Relaxed structures: In0.3125Ga0.6875As/In0.1875Al0.8125As0.625Sb0.375 on InP(001)

Each layer is strained to the substrate's lattice, and an alloy is one quasirandom cell.

A superlattice of the two layers (Al19As41Ga15In14Sb7), relaxed in r2SCAN:
96
Lattice="8.3226 0 0 0 8.3226 0 0 0 34.9458" pbc="T T T"
In 4.138 8.311 0.633
Ga 4.141 4.203 0.69
In 0.028 8.23 0.704
In 0.022 4.256 0.759
As 6.131 4.267 2.146
As 2.189 4.176 2.243
As 6.225 8.219 2.195
As 2.102 8.316 2.298
Ga 2.1 2.092 3.642
In 6.228 2.092 3.611
Ga 2.119 6.236 3.648
Ga 6.201 6.234 3.61
As 4.181 6.244 5.029
As 8.301 6.228 4.966
As 0.086 2.088 5.078
As 4.078 2.079 5.106
Ga 4.162 4.187 6.413
Ga 8.319 4.192 6.396
Ga 4.161 8.295 6.415
Ga 8.32 8.285 6.398
As 2.077 4.259 7.732
As 2.088 8.222 7.746
As 6.227 0.003 7.802
As 6.242 4.157 7.788
In 2.096 2.087 9.198
Ga 6.223 2.091 9.194
Ga 2.093 6.231 9.17
Ga 6.226 6.232 9.174
As 0.011 6.252 10.489
As 8.221 2.057 10.606
As 4.145 6.168 10.573
As 4.257 2.161 10.695
In 0.004 4.192 12.084
Ga 4.162 4.205 12.085
In 0.003 8.276 12.145
In 4.159 8.285 12.148
As 6.15 4.271 13.525
As 2.171 4.157 13.578
As 6.245 8.204 13.707
As 2.078 0.002 13.753
In 6.224 2.133 15.039
Ga 2.087 6.185 15.032
Ga 2.101 2.135 15.055
Ga 6.234 6.176 15.059
As 0.001 6.114 16.42
As 4.157 6.13 16.406
As 0.09 2.197 16.491
As 4.07 2.167 16.522
Al 0.013 4.171 17.946
Al 4.145 4.19 17.904
In 0.005 8.302 17.912
In 4.15 8.266 17.915
As 2.108 4.195 19.307
As 6.209 4.173 19.309
As 2.085 8.29 19.491
As 6.23 8.302 19.5
Al 2.174 2.119 20.683
Al 6.125 2.119 20.741
Al 2.096 6.198 20.776
Al 6.218 6.192 20.804
As 0.024 6.13 22.109
As 4.116 2.092 22.195
Sb 0.018 2.17 22.167
As 4.13 6.227 22.193
Al 4.067 4.168 23.582
Al 4.069 8.314 23.579
Al 0.116 4.286 23.699
In 0.085 8.199 23.709
As 2.129 4.204 25.118
Sb 6.22 4.207 25.113
As 2.225 8.286 25.222
Sb 6.113 8.281 25.239
Al 2.112 2.111 26.493
Al 2.203 6.21 26.614
Al 6.247 2.124 26.689
Al 6.106 6.193 26.819
Sb 0.068 2.16 28.177
Sb 4.122 2.186 28.186
As 4.098 6.124 28.192
Sb 0.042 6.183 28.179
In 4.136 8.226 29.742
Al 4.133 4.269 29.782
In 0.02 0.011 29.919
Al 0.024 4.175 29.865
As 2.114 4.2 31.223
As 6.205 4.206 31.182
As 2.153 8.31 31.436
As 6.167 8.304 31.396
Al 2.222 2.147 32.63
Al 6.093 2.147 32.605
Al 2.101 6.198 32.703
Al 6.215 6.197 32.703
Sb 8.315 2.11 34.003
As 0.007 6.216 33.992
As 4.162 2.216 34.138
As 4.145 6.13 34.095
